Relaxed structures from a DFT study of H at the (10-11)[1-210] symmetric tilt grain boundary in hcp Ru

They can include metastable forms and reference structures, such as a clean host or a free molecule. Learned potentials proposed many of the starting structures, and made any amorphous part.

A bicrystal and its third vector (HRu140), relaxed in r2SCAN:
141
Lattice="6.7603 -4.8633 -0.0005 6.7603 4.8633 0.0005 0 0.0028 28.8802" pbc="T T T"
Ru 6.081 -2.668 -0.001
Ru 8.786 -2.668 -0.001
Ru 2.025 -0.427 0
Ru 4.73 -0.427 0
Ru 7.433 -0.427 0
Ru 10.138 -0.427 0
Ru 12.842 -0.427 0
Ru 4.729 2.195 0
Ru 7.434 2.195 0
Ru 10.138 2.196 0
Ru 7.434 -4.098 1.886
Ru 3.377 0.765 1.887
Ru 6.082 0.765 1.887
Ru 8.786 0.765 1.887
Ru 11.49 0.765 1.887
Ru 4.73 -1.521 2.276
Ru 7.433 -1.521 2.276
Ru 10.137 -1.521 2.275
Ru 6.082 3.342 2.276
Ru 8.786 3.342 2.276
Ru 6.082 -3.01 3.976
Ru 8.786 -3.01 3.976
Ru 4.73 1.854 3.976
Ru 7.434 1.854 3.976
Ru 10.138 1.853 3.976
Ru 0.673 -0.393 4.296
Ru 3.378 -0.393 4.295
Ru 6.082 -0.393 4.295
Ru 8.785 -0.393 4.295
Ru 11.49 -0.393 4.296
Ru 4.729 -1.879 6.018
Ru 7.434 -1.879 6.018
Ru 10.138 -1.878 6.017
Ru 6.082 2.986 6.019
Ru 8.786 2.986 6.018
Ru 6.082 -4.122 6.362
Ru 2.026 0.74 6.362
Ru 4.73 0.742 6.363
Ru 7.433 0.742 6.363
Ru 10.137 0.74 6.362
Ru 3.378 -0.751 8.067
Ru 6.082 -0.752 8.069
Ru 8.786 -0.751 8.067
Ru 11.489 -0.751 8.069
Ru 7.435 4.113 8.07
Ru 4.731 -2.995 8.414
Ru 7.433 -2.995 8.414
Ru 3.378 1.867 8.413
Ru 6.082 1.868 8.415
Ru 8.786 1.867 8.413
Ru 2.026 0.383 10.137
Ru 4.727 0.384 10.134
Ru 7.437 0.384 10.134
Ru 10.137 0.383 10.137
Ru 12.842 0.376 10.135
Ru 6.082 -1.861 10.435
Ru 3.372 -1.863 10.452
Ru 8.792 -1.863 10.452
Ru 4.729 2.997 10.46
Ru 7.434 2.997 10.46
Ru 4.705 -3.38 12.148
Ru 7.459 -3.38 12.148
Ru 3.375 1.513 12.161
Ru 6.082 1.513 12.168
Ru 8.789 1.513 12.162
Ru 4.704 -0.742 12.547
Ru 7.459 -0.742 12.547
H 6.082 -2.112 12.584
Ru 2.028 -0.78 12.556
Ru 10.136 -0.78 12.557
Ru 6.082 4.082 12.553
Ru 0.678 0.412 14.447
Ru 3.376 0.417 14.447
Ru 6.082 0.421 14.449
Ru 8.788 0.417 14.447
Ru 11.486 0.412 14.447
Ru 4.728 2.659 14.443
Ru 7.436 2.658 14.443
Ru 3.369 -2.205 14.457
Ru 6.082 -2.207 14.515
Ru 8.795 -2.205 14.457
Ru 2.024 -0.769 16.335
Ru 4.727 -0.771 16.337
Ru 7.437 -0.771 16.337
Ru 10.14 -0.769 16.335
Ru 6.082 4.092 16.331
Ru 4.729 -3.349 16.72
Ru 7.435 -3.349 16.72
Ru 3.378 1.518 16.724
Ru 6.082 1.518 16.726
Ru 8.786 1.518 16.724
Ru 3.38 -1.861 18.425
Ru 6.082 -1.86 18.424
Ru 8.784 -1.861 18.425
Ru 4.729 3.003 18.426
Ru 7.435 3.003 18.425
Ru 2.028 0.385 18.746
Ru 4.73 0.388 18.744
Ru 7.434 0.388 18.744
Ru 10.136 0.385 18.747
Ru 12.842 0.386 18.742
Ru 4.73 -2.992 20.466
Ru 7.434 -2.992 20.466
Ru 3.378 1.872 20.467
Ru 6.082 1.872 20.468
Ru 8.785 1.872 20.467
Ru 3.378 -0.747 20.811
Ru 6.082 -0.747 20.811
Ru 8.786 -0.747 20.811
Ru 11.491 -0.747 20.811
Ru 7.433 4.116 20.811
Ru 6.082 -4.117 22.517
Ru 2.026 0.746 22.517
Ru 4.73 0.746 22.517
Ru 7.434 0.746 22.517
Ru 10.138 0.746 22.517
Ru 4.73 -1.873 22.861
Ru 7.434 -1.873 22.861
Ru 10.138 -1.873 22.862
Ru 6.082 2.991 22.862
Ru 8.786 2.991 22.862
Ru 0.674 -0.387 24.584
Ru 3.378 -0.388 24.584
Ru 6.082 -0.388 24.584
Ru 8.786 -0.388 24.584
Ru 11.49 -0.387 24.584
Ru 6.082 -3.005 24.904
Ru 8.786 -3.004 24.904
Ru 4.73 1.859 24.904
Ru 7.434 1.859 24.904
Ru 10.138 1.859 24.904
Ru 4.729 -1.516 26.604
Ru 7.434 -1.516 26.604
Ru 10.138 -1.515 26.604
Ru 6.082 3.348 26.604
Ru 8.785 3.348 26.604
Ru 7.433 -4.092 26.993
Ru 3.377 0.771 26.994
Ru 6.082 0.771 26.994
Ru 8.786 0.771 26.994
Ru 11.49 0.771 26.993

A bicrystal and its third vector (HRu84), relaxed in r2SCAN:
85
Lattice="4.0562 -4.8633 -0.0008 4.0562 4.8633 0.0008 0 0.0047 28.893" pbc="T T T"
Ru 3.38 -2.664 -0.001
Ru 2.028 -0.423 -0.001
Ru 4.732 -0.423 -0.001
Ru 7.436 -0.423 -0.001
Ru 2.028 2.199 0
Ru 4.732 2.199 0
Ru 0.676 0.771 1.889
Ru 3.38 0.77 1.888
Ru 6.084 0.77 1.889
Ru 2.028 -1.515 2.275
Ru 4.732 -1.515 2.275
Ru 3.38 3.348 2.276
Ru 3.38 -3.005 3.975
Ru 2.027 1.859 3.976
Ru 4.732 1.859 3.976
Ru 0.675 -0.39 4.295
Ru 3.38 -0.389 4.295
Ru 6.084 -0.39 4.295
Ru 2.027 -1.874 6.019
Ru 4.732 -1.874 6.019
Ru 3.38 2.99 6.019
Ru 2.029 0.745 6.362
Ru 4.731 0.745 6.362
Ru 7.436 0.745 6.362
Ru 0.676 -0.745 8.069
Ru 3.38 -0.748 8.066
Ru 6.084 -0.745 8.069
Ru 4.732 -2.99 8.414
Ru 3.38 1.871 8.413
Ru 6.084 1.873 8.415
Ru 2.026 0.389 10.136
Ru 4.733 0.389 10.136
Ru 7.436 0.384 10.135
Ru 3.38 -1.856 10.436
Ru 6.091 -1.86 10.456
Ru 4.725 3.003 10.457
Ru 4.754 -3.372 12.151
Ru 3.38 1.514 12.172
Ru 6.062 1.491 12.152
H 3.38 -2.114 12.6
Ru 7.436 -0.776 12.56
Ru 2.006 -0.744 12.555
Ru 4.753 -0.744 12.554
Ru 3.38 -2.2 14.524
Ru 6.092 -2.199 14.467
Ru 0.676 0.419 14.457
Ru 3.38 0.426 14.459
Ru 6.084 0.419 14.457
Ru 4.724 2.664 14.467
Ru 2.025 -0.762 16.349
Ru 4.735 -0.762 16.349
Ru 7.436 -0.762 16.346
Ru 4.732 -3.338 16.732
Ru 3.38 1.525 16.735
Ru 6.084 1.525 16.733
Ru 3.38 -1.852 18.437
Ru 6.084 -1.853 18.437
Ru 4.732 3.01 18.438
Ru 2.029 0.394 18.759
Ru 4.731 0.394 18.759
Ru 7.436 0.396 18.755
Ru 4.732 -2.984 20.478
Ru 3.38 1.881 20.481
Ru 6.084 1.88 20.479
Ru 0.675 -0.739 20.822
Ru 3.38 -0.738 20.822
Ru 6.085 -0.739 20.822
Ru 2.028 0.754 22.53
Ru 4.732 0.754 22.53
Ru 7.436 0.754 22.53
Ru 2.028 -1.865 22.873
Ru 4.732 -1.865 22.873
Ru 3.38 2.999 22.874
Ru 0.676 -0.38 24.596
Ru 3.38 -0.38 24.596
Ru 6.084 -0.38 24.596
Ru 3.38 -2.996 24.915
Ru 2.028 1.868 24.917
Ru 4.732 1.868 24.917
Ru 2.028 -1.506 26.616
Ru 4.732 -1.506 26.616
Ru 3.38 3.357 26.617
Ru 0.676 0.78 27.005
Ru 3.38 0.78 27.004
Ru 6.084 0.78 27.005

A bicrystal and its third vector (HRu28), relaxed in r2SCAN:
29
Lattice="2.7041 0 0 -1.352 4.8633 0.0028 0 0.0164 28.959" pbc="T T T"
Ru 0.673 0.765 1.884
Ru 0.673 3.341 2.268
Ru 2.025 1.855 3.972
Ru -0.679 4.471 4.288
Ru 0.673 2.99 6.016
Ru 2.025 0.744 6.354
Ru -0.679 4.122 8.062
Ru 0.673 1.874 8.41
Ru 2.025 0.39 10.133
Ru -0.679 3.01 10.43
Ru 0.673 1.477 12.152
Ru 0.673 4.138 12.58
H -0.679 2.736 12.678
Ru 0.673 0.427 14.503
Ru -0.679 2.681 14.611
Ru 0.673 4.137 16.411
Ru 0.673 1.559 16.783
Ru -0.679 3.033 18.5
Ru 2.025 0.414 18.819
Ru 0.673 1.9 20.541
Ru -0.679 4.148 20.882
Ru 2.025 0.775 22.591
Ru 0.673 3.021 22.933
Ru -0.679 4.503 24.659
Ru 2.025 1.886 24.976
Ru 0.673 3.373 26.679
Ru 0.673 0.798 27.064
Ru 2.025 2.206 28.953
Ru 0.673 4.453 28.954

A bicrystal and its third vector (Ru28), relaxed in r2SCAN:
{"group": "Cmcm", "cell": {"a": 2.704, "b": 9.727, "c": 28.865}, "sites": [["Ru", "4c", 0, 0.0246, 0.25], ["Ru", "4c", 0, 0.2936, 0.25], ["Ru", "8f", 0, 0.0591, 0.1122], ["Ru", "8f", 0, 0.1733, 0.0296], ["Ru", "8f", 0, 0.2099, 0.6012], ["Ru", "8f", 0, 0.3289, 0.6845], ["Ru", "8f", 0, 0.4062, 0.1712], ["Ru", "8f", 0, 0.4424, 0.0414]]}
